Relaxed structures from a DFT study of these cases:
- Mg on In's site with added H near the interface of amorphous Al2O3 on amorphous In3GaZn2O8
- Mg on In's site near the interface of amorphous Al2O3 on amorphous In3GaZn2O8

They can include metastable forms and reference structures, such as a clean host or a free molecule. Learned potentials proposed many of the starting structures, and made any amorphous part.

A periodic cell (Al52Ga10In29MgO158Zn20, net moment 1 μB), relaxed in r2SCAN:
270
Lattice="11 0 0 0 11 0 0 0 26.1985" pbc="T T T"
O 0.369 10.123 0.202
In 8.296 3.509 0.315
O 7.53 9.454 0.252
In 2.538 3.758 0.607
O 5.567 7.118 0.603
Zn 6.897 0.203 0.85
Zn 3.564 0.375 0.778
O 9.25 5.192 0.99
O 5.957 3.178 1.149
Ga 5.733 5.23 1.051
In 3.493 7.458 1.104
In 9.387 9.14 1.122
O 1.342 7.766 1.182
O 3.851 5.215 1.413
In 0.104 6.061 1.433
Zn 0.034 2.497 1.585
O 9.168 2.275 1.717
O 3.273 9.702 1.734
O 3.28 2.069 1.914
Zn 1.336 9.746 1.96
O 1.03 4.029 2.278
O 9.406 7.513 2.446
O 5.822 0.127 2.465
O 0.847 0.852 2.542
O 8.823 10.563 2.577
Zn 8.45 5.729 2.681
In 5.317 2.144 2.812
O 6.521 5.624 2.761
O 3.942 7.281 3.168
Zn 4.1 5.199 3.408
Ga 10.319 0.159 3.468
Ga 2.318 1.586 3.47
Zn 8.839 2.768 3.534
O 0.545 6.555 3.637
O 0.215 9.491 3.624
In 4.277 9.497 3.571
O 7.143 1.989 3.964
O 9.419 4.541 4.023
O 4.689 3.549 4.219
Ga 10.152 7.765 4.153
O 6.145 8.938 4.196
In 7.247 10.722 4.183
O 3.513 0.404 4.285
In 0.625 4.472 4.327
Zn 2.299 7.159 4.273
O 10.015 1.528 4.608
In 6.397 6.903 4.568
O 2.643 5.332 4.826
O 1.751 2.618 4.889
O 8.507 7.164 5.065
O 2.935 8.742 5.219
Zn 1.16 9.52 5.36
O 8.785 10.179 5.631
In 6.302 2.899 5.655
O 6.815 5.019 5.7
O 10.815 8.155 5.917
O 6.291 0.504 5.998
Zn 4.266 0.529 6.066
In 8.931 5.046 6.068
In 3.148 3.933 6.182
O 0.082 4.883 6.322
O 5.202 7.025 6.321
In 9.16 1.075 6.48
Zn 1.196 1.617 6.526
O 4.492 2.409 6.623
O 8.146 2.988 6.747
O 1.245 10.684 6.847
In 8.821 8.447 6.913
Zn 0.361 6.619 7.071
In 3.852 8.294 7.136
Zn 5.862 5.54 7.348
O 10.646 1.91 7.574
O 4.268 10.325 7.636
O 2.111 2.909 7.724
O 9.353 6.478 7.676
O 1.757 7.806 7.892
In 6.397 10.787 8.023
O 4.174 4.787 8.101
O 7.184 8.794 8.204
Ga 0.939 9.531 8.217
O 8.331 0.589 8.368
In 3.996 2.636 8.711
O 10.177 9.229 8.798
O 5.938 1.779 8.888
In 7.779 2.809 8.857
O 6.843 4.849 8.923
In 0.385 3.089 9.078
Zn 8.621 5.652 9.27
O 4.218 8.076 9.296
O 9.46 3.898 9.674
Zn 2.366 7.504 9.822
O 1.75 9.761 9.865
In 3.878 10.173 9.896
O 3.22 1.173 10.007
In 9.311 0.099 10.111
In 4.893 5.269 10.09
In 6.667 8.348 10.232
O 5.973 10.368 10.204
Ga 10.212 8.107 10.336
O 10.815 1.45 10.433
O 1.854 3.804 10.371
O 8.587 7.227 10.458
O 0.615 6.974 10.577
Zn 1.459 0.533 10.697
O 4.656 3.305 10.729
Zn 5.968 1.581 10.894
O 7.967 1.665 10.851
O 3.25 6.34 11.135
O 6.029 6.56 11.203
Ga 3.022 2.794 11.526
O 9.892 9.557 11.518
In 9.298 2.918 11.805
In 1.405 5.364 11.809
O 3.735 9.498 12.004
Zn 7.887 6.343 12.126
Mg 4.56 7.596 12.206
O 2.093 1.406 12.328
O 10.893 3.997 12.391
O 8.004 4.497 12.541
O 6.301 8.693 12.49
O 5.254 1.294 12.667
O 2.966 4.201 12.818
Zn 5.457 10.399 12.795
O 10.024 1.44 13.333
Ga 9.92 8.97 13.288
O 8.692 7.568 13.472
Ga 0.852 1.41 13.643
In 2.476 9.308 13.586
O 0.621 8.309 13.707
O 3.694 7.292 13.94
Zn 4.043 5.194 14.023
O 0.915 5.646 13.984
Ga 5.777 2.21 14.147
O 5.666 4.063 14.133
Al 10.976 4.19 14.125
Al 7.548 4.235 14.226
O 7.614 2.442 14.459
In 7.072 8.469 14.487
O 1.358 10.87 14.497
O 6.266 10.382 14.64
O 0.964 2.876 14.748
O 9.428 9.94 14.794
O 9.449 4.489 14.964
Al 0.719 7.041 14.953
In 9.082 1.108 15.195
O 7.299 5.697 15.337
O 3.049 9.276 15.624
Al 3.688 7.568 15.821
O 5.198 1.595 15.85
Al 8.98 5.924 15.94
O 10.192 7.227 15.854
O 5.641 7.652 15.929
O 4.078 5.717 15.973
Al 6.087 0.07 16.222
O 1.947 6.832 16.159
Al 1.821 10.457 16.202
Al 9.748 8.949 16.268
O 2.944 3.473 16.406
Al 5.804 5.815 16.402
Al 1.242 2.624 16.529
O 8.069 8.487 16.581
O 7.765 0.405 16.748
O 10.371 2.04 16.678
Al 2.406 5.149 16.683
O 2.018 1.07 16.844
Al 4.511 2.861 16.934
O 0.288 9.669 16.902
O 0.594 4.297 17.07
O 5.757 4.136 17.218
Al 9.79 3.551 17.425
O 5.476 9.853 17.362
O 8.88 5.118 17.512
Al 6.546 8.287 17.452
O 3.861 7.737 17.848
O 8.051 2.844 17.859
O 6.634 6.396 17.958
Al 7.275 4.41 18.121
O 2.592 10.206 18.177
Al 7.901 1.181 18.329
Al 4.1 9.383 18.346
O 4.21 1.959 18.411
O 2.521 5.303 18.442
Al 0.826 9.591 18.642
Al 2.529 1.083 18.67
O 1.415 2.539 18.77
Al 2.71 6.955 18.931
Al 1.088 4.358 19.061
O 1.315 7.975 19.148
O 6.472 0.572 19.191
O 10.186 3.471 19.23
O 6.82 8.556 19.22
O 9.323 0.842 19.347
O 10.146 9.074 19.272
O 0.793 0.179 19.541
Al 10.88 1.821 19.522
O 0.017 5.729 19.492
Al 7.203 6.823 19.667
Al 5.051 1.517 19.934
O 7.494 4.721 19.877
Al 10.656 7.426 19.918
Al 9.415 5.029 20.01
O 8.905 6.806 20.051
O 4.527 9.356 20.142
Al 6.375 9.984 20.297
Al 9.466 10.327 20.268
O 3.341 0.853 20.379
O 3.429 6.783 20.531
O 5.922 6.397 20.847
O 5.874 2.834 20.925
O 1.841 4.287 20.869
O 7.963 10.195 21.094
O 0.432 1.887 21.263
Al 6.104 4.646 21.287
Al 4.811 7.762 21.29
Al 0.944 0.175 21.443
O 5.544 0.356 21.407
Al 3.776 10.468 21.492
Al 2.934 5.484 21.604
O 0.145 7.425 21.633
O 2.064 9.814 21.555
O 9.762 4.662 21.721
O 10.406 10.391 21.739
O 6.162 8.765 21.962
Al 1.375 3.081 22.069
O 4.352 4.567 22.181
Al 6.42 1.703 22.252
Al 1.694 8.145 22.398
Al 0.137 5.759 22.555
O 3.624 8.276 22.583
O 8.113 2.154 22.686
Al 7.559 9.504 22.664
O 7.148 4.785 22.806
O 1.918 6.305 22.781
Al 8.71 3.885 22.909
O 2.769 2.385 22.966
O 0.682 4.053 23.306
O 3.948 10.89 23.32
O 0.985 0.409 23.446
Al 10.468 9.991 23.442
Al 4.12 3.398 23.5
O 8.995 8.867 23.481
O 7.023 10.982 23.637
O 5.562 2.365 23.675
Al 2.621 0.862 23.883
O 0.746 8.791 23.878
O 10.105 5.959 23.971
O 5.009 6.404 24.057
Al 8.345 1.228 24.234
Al 6.552 5.717 24.223
Al 4.119 7.856 24.209
Al 5.368 10.744 24.378
Al 9.29 7.38 24.478
O 9.791 0.287 24.571
O 9.28 3.489 24.556
O 7.571 7.068 24.828
O 5.361 9.041 24.821
Al 10.982 4.058 24.908
O 3.991 3.391 25.279
Al 0.478 0.693 25.362
O 2.802 8.03 25.354
O 2.306 0.742 25.57
Al 5.658 2.575 25.598
O 6.57 4.562 25.565
O 7.426 1.749 25.656
Al 1.008 8.439 25.65
O 5.153 0.74 25.836
O 0.358 2.439 25.817
Al 6.544 8.163 25.818
O 10.237 7.841 25.883
O 1.034 5.022 25.975

A periodic cell (Al52Ga10In29MgO158Zn20, charge +1), relaxed in HSE06:
270
Lattice="11 0 0 0 11 0 0 0 26.1985" pbc="T T T"
O 7.517 9.472 0.245
O 0.316 10.061 0.202
In 8.248 3.526 0.379
O 5.531 7.173 0.631
In 2.566 3.756 0.662
Zn 6.919 0.238 0.806
Zn 3.591 0.357 0.775
O 9.227 5.171 1.036
Ga 5.725 5.285 1.055
In 3.461 7.471 1.095
O 1.311 7.718 1.141
In 9.373 9.113 1.051
O 5.97 3.208 1.159
O 3.852 5.226 1.431
In 0.082 6.027 1.396
Zn 0.047 2.418 1.614
O 9.174 2.267 1.711
O 3.261 9.685 1.744
O 3.292 2.049 1.941
Zn 1.323 9.718 1.941
O 1.041 3.968 2.287
O 5.856 0.17 2.438
O 9.445 7.507 2.373
O 8.839 10.528 2.544
O 0.859 0.79 2.574
Zn 8.454 5.747 2.722
In 5.335 2.162 2.805
O 6.513 5.655 2.777
O 3.901 7.28 3.159
Zn 4.079 5.192 3.425
Ga 10.303 0.094 3.481
Ga 2.328 1.537 3.485
Zn 8.85 2.732 3.525
O 0.552 6.506 3.599
O 0.224 9.444 3.62
In 4.234 9.456 3.576
O 7.137 2.006 3.987
O 9.419 4.505 4.035
Ga 10.194 7.745 4.067
In 7.237 10.722 4.118
O 4.707 3.545 4.241
O 6.115 8.96 4.184
O 3.539 0.368 4.29
In 0.631 4.446 4.314
Zn 2.295 7.112 4.293
In 6.381 6.924 4.537
O 10.051 1.508 4.59
O 2.626 5.274 4.843
O 1.755 2.575 4.906
O 8.507 7.133 4.939
O 2.867 8.742 5.213
Zn 1.112 9.519 5.388
O 8.85 10.178 5.49
In 6.308 2.933 5.66
O 6.835 5.046 5.807
O 10.794 8.097 5.877
Zn 4.368 0.484 6.03
O 6.391 0.483 6.015
In 8.951 4.996 6.052
O 5.043 6.989 6.149
In 3.149 3.838 6.161
O 0.087 4.87 6.304
In 9.17 1.025 6.413
Zn 1.109 1.635 6.558
O 4.534 2.346 6.623
In 8.829 8.395 6.71
O 8.111 2.949 6.764
O 1.05 10.694 6.875
Zn 0.347 6.596 7.06
In 3.819 8.295 7.083
Zn 5.799 5.686 7.33
O 10.517 2.093 7.546
O 9.284 6.436 7.629
O 4.318 10.291 7.615
O 2.143 2.815 7.767
O 7.163 8.738 7.833
O 1.733 7.802 7.875
O 4.21 4.673 7.993
In 6.461 10.736 8.001
Ga 0.927 9.513 8.245
O 8.449 0.43 8.356
In 4.077 2.53 8.682
In 8.084 2.499 8.818
O 6.096 1.792 8.937
O 10.214 9.208 8.912
In 0.421 3.076 9.105
O 6.47 5.878 9.213
O 4.323 7.945 9.17
Zn 8.589 5.639 9.25
O 9.363 3.903 9.677
In 6.566 7.997 9.682
Zn 2.263 7.596 9.843
O 1.885 9.704 9.828
In 4.519 5.367 9.949
In 4.023 10.061 9.873
O 3.435 1.069 10.006
O 6.116 10.046 10.112
In 9.425 0.013 10.162
O 10.964 1.348 10.298
O 1.848 3.883 10.373
O 8.569 7.201 10.447
Ga 10.189 8.077 10.417
Zn 1.643 0.516 10.647
O 4.628 3.397 10.659
O 0.568 6.946 10.673
O 8.086 1.6 10.866
Zn 6.019 1.749 10.905
O 3.228 6.439 11.126
Ga 3.021 2.904 11.559
O 9.915 9.538 11.59
O 6.177 7.269 11.79
In 9.225 2.923 11.939
In 1.417 5.393 11.891
O 3.758 9.55 12.042
Zn 8.083 6.404 12.192
O 2.147 1.441 12.289
O 10.84 4.016 12.409
Mg 4.241 7.573 12.365
O 5.441 1.261 12.646
O 7.948 4.552 12.565
O 2.921 4.204 12.846
O 6.081 8.338 12.781
Zn 5.413 10.349 12.801
O 10.073 1.404 13.313
Ga 9.952 9.053 13.375
O 8.705 7.676 13.512
Ga 0.9 1.473 13.604
In 2.487 9.423 13.705
O 0.625 8.414 13.796
O 0.851 5.711 13.998
O 3.392 7.525 14.045
Al 10.958 4.237 14.142
Ga 5.913 2.123 14.171
O 5.709 3.951 14.231
Al 7.555 4.261 14.271
Zn 3.89 4.617 14.349
O 7.737 2.444 14.395
O 6.27 10.29 14.598
O 1.404 10.983 14.556
O 0.945 2.916 14.737
In 7.135 8.386 14.672
O 9.431 9.978 14.889
O 9.423 4.531 14.966
Al 0.747 7.104 14.985
In 9.158 1.115 15.217
O 7.296 5.758 15.347
O 5.241 1.553 15.844
O 3.068 9.389 15.77
O 4.052 5.768 15.944
O 10.189 7.266 15.882
Al 3.618 7.626 15.868
Al 8.991 5.952 15.975
O 5.614 7.666 15.984
Al 6.108 0.014 16.205
O 1.908 6.857 16.25
O 3.009 3.525 16.301
Al 1.826 10.54 16.286
Al 5.775 5.847 16.419
Al 9.764 8.976 16.357
Al 1.233 2.662 16.502
O 7.765 0.428 16.721
O 10.384 2.08 16.67
Al 2.38 5.18 16.733
O 8.068 8.495 16.661
O 2.045 1.158 16.89
Al 4.545 2.848 16.927
O 0.296 9.731 16.948
O 0.64 4.314 17.056
O 5.76 4.156 17.192
O 5.489 9.852 17.381
Al 9.781 3.556 17.451
O 8.885 5.129 17.524
Al 6.518 8.276 17.523
O 8.042 2.867 17.848
O 3.843 7.76 17.881
O 6.621 6.394 17.978
Al 7.263 4.438 18.129
O 2.58 10.281 18.231
Al 7.887 1.201 18.318
Al 4.074 9.42 18.341
O 4.224 2.018 18.427
O 2.539 5.306 18.48
Al 2.546 1.153 18.717
Al 0.832 9.632 18.69
O 1.419 2.579 18.831
Al 2.696 6.973 18.965
Al 1.098 4.378 19.115
O 6.462 0.602 19.173
O 10.189 3.492 19.221
O 1.315 8.011 19.174
O 9.318 0.871 19.325
O 6.787 8.544 19.266
O 10.137 9.097 19.263
O 0.018 5.759 19.455
O 0.764 0.21 19.585
Al 10.876 1.848 19.559
Al 7.193 6.811 19.708
O 7.485 4.76 19.878
Al 10.648 7.448 19.914
Al 5.073 1.564 19.962
Al 9.417 5.054 19.98
O 8.906 6.822 20.035
O 4.507 9.396 20.138
Al 6.354 10.015 20.301
Al 9.464 10.361 20.257
O 3.349 0.919 20.393
O 3.412 6.8 20.563
O 1.814 4.333 20.921
O 5.908 6.415 20.887
O 5.884 2.869 20.966
O 7.954 10.226 21.064
O 0.418 1.913 21.295
Al 6.101 4.664 21.341
Al 4.8 7.799 21.298
O 5.553 0.403 21.392
Al 0.922 0.2 21.484
Al 3.774 10.523 21.478
O 0.129 7.445 21.627
O 2.063 9.853 21.561
O 9.813 4.651 21.651
Al 2.917 5.522 21.662
O 10.382 10.411 21.743
O 6.133 8.829 21.966
Al 1.343 3.113 22.103
O 4.33 4.596 22.231
Al 6.473 1.722 22.303
Al 1.673 8.173 22.394
Al 0.083 5.774 22.537
O 3.593 8.281 22.586
O 8.132 2.31 22.701
Al 7.525 9.601 22.653
O 7.149 4.868 22.844
O 1.855 6.324 22.817
O 2.728 2.424 23.022
Al 8.789 4.111 22.993
O 0.613 4.064 23.346
O 3.955 10.934 23.292
O 0.982 0.424 23.444
Al 10.406 9.998 23.436
Al 4.106 3.41 23.53
O 8.933 8.907 23.473
O 7.008 0.101 23.576
O 5.551 2.4 23.696
O 9.778 5.9 23.77
Al 2.618 0.862 23.885
O 0.705 8.815 23.861
O 4.964 6.45 24.11
Al 6.506 5.769 24.248
Al 4.097 7.916 24.214
Al 8.486 1.485 24.255
Al 5.382 10.813 24.346
Al 9.198 7.388 24.416
O 9.791 0.32 24.565
O 9.315 3.37 24.609
O 7.507 7.121 24.849
O 5.337 9.109 24.816
Al 0.048 3.829 24.97
O 3.978 3.392 25.314
Al 0.497 0.596 25.35
O 2.775 8.054 25.352
O 2.316 0.61 25.559
Al 5.655 2.589 25.602
O 6.563 4.622 25.595
Al 0.976 8.41 25.619
O 7.426 1.798 25.657
O 5.16 0.767 25.832
O 10.219 7.775 25.792
Al 6.492 8.213 25.821
O 0.419 2.311 25.859
O 0.992 4.921 25.987

A periodic cell (Al52Ga10In29MgO158Zn20, charge +1), relaxed in HSE06:
270
Lattice="11 0 0 0 11 0 0 0 26.1985" pbc="T T T"
O 7.524 9.475 0.241
O 0.319 10.062 0.209
In 8.248 3.539 0.379
In 2.58 3.784 0.643
O 5.534 7.184 0.61
Zn 6.914 0.234 0.808
Zn 3.584 0.374 0.778
O 9.238 5.189 1.025
Ga 5.734 5.303 1.047
O 5.982 3.22 1.139
In 3.474 7.49 1.105
O 1.319 7.722 1.147
In 9.373 9.111 1.061
O 3.861 5.248 1.421
In 0.095 6.032 1.409
Zn 0.056 2.484 1.596
O 9.189 2.297 1.718
O 3.259 9.7 1.749
O 3.285 2.083 1.917
Zn 1.325 9.714 1.95
O 1.039 4.038 2.282
O 5.835 0.184 2.433
O 9.44 7.527 2.406
O 0.86 0.847 2.535
O 8.829 10.544 2.541
Zn 8.454 5.769 2.706
In 5.344 2.182 2.784
O 6.519 5.689 2.762
O 3.904 7.3 3.169
Ga 10.316 0.152 3.414
Zn 4.084 5.209 3.423
Ga 2.317 1.599 3.47
Zn 8.856 2.767 3.536
O 0.552 6.561 3.636
O 0.217 9.496 3.625
In 4.229 9.493 3.59
O 7.149 2.025 3.967
O 9.417 4.546 4.032
Ga 10.175 7.786 4.11
In 7.226 10.753 4.118
O 4.716 3.557 4.189
O 6.113 8.983 4.171
O 3.475 0.395 4.285
In 0.627 4.495 4.321
Zn 2.303 7.157 4.314
In 6.381 6.952 4.545
O 10.043 1.506 4.58
O 1.739 2.63 4.892
O 2.641 5.318 4.852
O 8.495 7.184 4.998
O 2.883 8.784 5.234
Zn 1.122 9.565 5.39
In 6.28 2.955 5.636
O 8.738 10.203 5.587
O 6.801 5.07 5.764
O 6.272 0.548 5.942
O 10.778 8.175 5.905
Zn 4.258 0.598 6.031
In 8.923 5.054 6.043
In 3.084 3.949 6.247
O 5.072 7.066 6.195
O 0.079 4.92 6.301
In 9.176 1.057 6.416
Zn 1.117 1.663 6.53
O 4.479 2.459 6.616
O 8.108 2.979 6.729
In 8.801 8.449 6.816
O 1.072 10.723 6.896
Zn 0.332 6.651 7.05
In 3.854 8.38 7.117
Zn 5.731 5.649 7.307
O 10.527 2.099 7.519
O 9.301 6.485 7.63
O 4.282 10.403 7.637
O 2.103 2.86 7.762
O 1.762 7.848 7.872
In 6.416 10.849 7.91
O 7.146 8.868 8.021
O 4.16 4.765 8.13
Ga 0.888 9.534 8.256
O 8.4 0.483 8.361
In 4.037 2.644 8.709
O 6.058 1.911 8.832
In 8.045 2.557 8.801
O 10.163 9.179 8.872
In 0.385 3.049 9.109
O 6.595 5.786 9.05
Zn 8.627 5.633 9.233
O 4.396 8.156 9.235
O 9.384 3.896 9.665
Zn 2.238 7.504 9.777
In 6.568 7.882 9.757
O 1.8 9.727 9.871
In 3.89 10.152 9.887
O 3.293 1.167 10.01
In 4.799 5.36 10.183
O 5.965 10.681 10.184
In 9.255 10.968 10.204
O 10.795 1.349 10.329
O 1.826 3.759 10.39
Ga 10.165 8.044 10.396
O 8.554 7.164 10.469
O 0.525 6.881 10.604
Zn 1.478 0.539 10.66
O 4.669 3.357 10.718
O 8.021 1.639 10.865
Zn 6.009 1.774 10.892
O 3.16 6.383 11.035
O 6.704 9.751 11.027
O 5.918 6.78 11.526
Ga 3.025 2.795 11.552
O 9.97 9.522 11.566
In 1.42 5.319 11.823
In 9.267 2.885 11.895
Zn 7.787 6.351 12.132
O 3.927 9.501 12.058
Mg 4.26 7.503 12.213
O 2.113 1.35 12.309
O 10.883 3.932 12.416
O 8.003 4.509 12.583
O 5.385 1.315 12.678
Zn 5.547 10.41 12.741
O 2.933 4.144 12.82
O 10.063 1.35 13.342
O 8.483 7.782 13.35
Ga 9.93 9.015 13.336
Ga 0.894 1.406 13.641
O 0.625 8.37 13.748
In 2.55 9.373 13.668
O 0.868 5.666 13.96
O 3.556 7.501 13.982
Al -0.001 4.179 14.14
Ga 5.888 2.167 14.18
Zn 3.945 4.723 14.231
O 5.741 3.997 14.252
Al 7.604 4.229 14.276
O 7.717 2.42 14.444
O 1.421 10.895 14.546
O 6.259 10.217 14.567
O 0.961 2.854 14.765
In 7.224 8.412 14.784
Al 0.742 7.061 14.935
O 9.408 9.9 14.885
O 9.47 4.463 14.995
In 9.154 1.092 15.228
O 7.356 5.727 15.363
O 3.099 9.332 15.736
O 5.229 1.526 15.837
O 10.17 7.228 15.815
Al 3.66 7.586 15.831
O 4.081 5.736 15.922
Al 9.034 5.872 16.001
O 5.667 7.627 15.968
O 1.933 6.824 16.173
Al 6.09 10.989 16.18
O 3.001 3.49 16.346
Al 1.858 10.479 16.269
Al 5.809 5.793 16.401
Al 9.796 8.935 16.364
Al 1.259 2.624 16.538
O 7.75 0.388 16.701
O 10.395 2.021 16.698
Al 2.396 5.151 16.707
O 8.107 8.48 16.734
O 2.063 1.099 16.876
Al 4.54 2.818 16.933
O 0.326 9.672 16.937
O 0.631 4.291 17.053
O 5.771 4.117 17.197
O 5.505 9.81 17.362
Al 9.794 3.511 17.451
Al 6.528 8.23 17.549
O 8.901 5.086 17.556
O 8.05 2.823 17.849
O 3.871 7.721 17.862
O 6.629 6.359 17.978
Al 7.27 4.389 18.14
O 2.603 10.228 18.214
Al 7.889 1.153 18.308
Al 4.099 9.379 18.34
O 4.233 1.972 18.427
O 2.542 5.293 18.455
Al 2.553 1.105 18.707
Al 0.855 9.595 18.684
O 1.428 2.549 18.784
Al 2.725 6.946 18.96
Al 1.108 4.354 19.091
O 6.468 0.558 19.172
O 10.201 3.456 19.222
O 1.334 7.972 19.162
O 9.329 0.825 19.306
O 6.787 8.505 19.282
O 10.159 9.068 19.259
O 0.028 5.73 19.45
Al 10.887 1.812 19.531
O 0.795 0.186 19.555
Al 7.202 6.77 19.714
O 7.491 4.727 19.883
Al 10.661 7.417 19.91
Al 5.078 1.525 19.964
Al 9.428 5.024 19.97
O 8.917 6.793 20.024
O 4.516 9.362 20.137
Al 6.36 9.981 20.313
Al 9.468 10.323 20.252
O 3.351 0.879 20.391
O 3.433 6.771 20.558
O 1.832 4.301 20.898
O 5.92 6.384 20.894
O 5.891 2.834 20.963
O 7.963 10.199 21.067
O 0.436 1.889 21.265
Al 6.104 4.631 21.344
Al 4.815 7.766 21.31
O 5.557 0.37 21.392
Al 0.938 0.179 21.463
O 2.062 9.822 21.547
Al 3.776 10.482 21.481
O 9.814 4.639 21.649
O 0.135 7.426 21.621
Al 2.924 5.494 21.651
O 10.396 10.396 21.727
O 6.146 8.804 21.971
Al 1.349 3.092 22.086
O 4.338 4.569 22.222
Al 6.483 1.689 22.303
Al 1.677 8.153 22.393
Al 0.087 5.759 22.534
O 3.599 8.277 22.58
O 8.14 2.292 22.696
Al 7.535 9.585 22.662
O 7.155 4.849 22.842
O 1.865 6.303 22.802
O 2.729 2.405 23.014
Al 8.787 4.085 22.981
O 0.62 4.048 23.327
O 3.952 10.918 23.29
O 0.981 0.403 23.43
Al 10.429 10.004 23.43
Al 4.112 3.386 23.519
O 8.954 8.909 23.475
O 7.01 0.092 23.571
O 5.556 2.375 23.69
O 9.803 5.898 23.779
Al 2.613 0.845 23.877
O 0.712 8.798 23.86
O 4.979 6.456 24.073
Al 6.519 5.774 24.234
Al 4.105 7.916 24.212
Al 8.5 1.488 24.26
Al 5.382 10.816 24.343
Al 9.218 7.388 24.418
O 9.802 0.321 24.564
O 9.317 3.366 24.601
O 7.519 7.13 24.832
O 5.345 9.112 24.807
Al 0.051 3.84 24.955
O 3.991 3.395 25.3
Al 0.497 0.601 25.363
O 2.783 8.052 25.353
O 2.314 0.607 25.552
Al 5.662 2.584 25.595
O 6.578 4.641 25.589
Al 0.982 8.408 25.623
O 7.433 1.798 25.656
O 5.16 0.767 25.831
O 0.422 2.322 25.847
O 10.225 7.777 25.805
Al 6.504 8.219 25.808
O 0.999 4.93 25.971
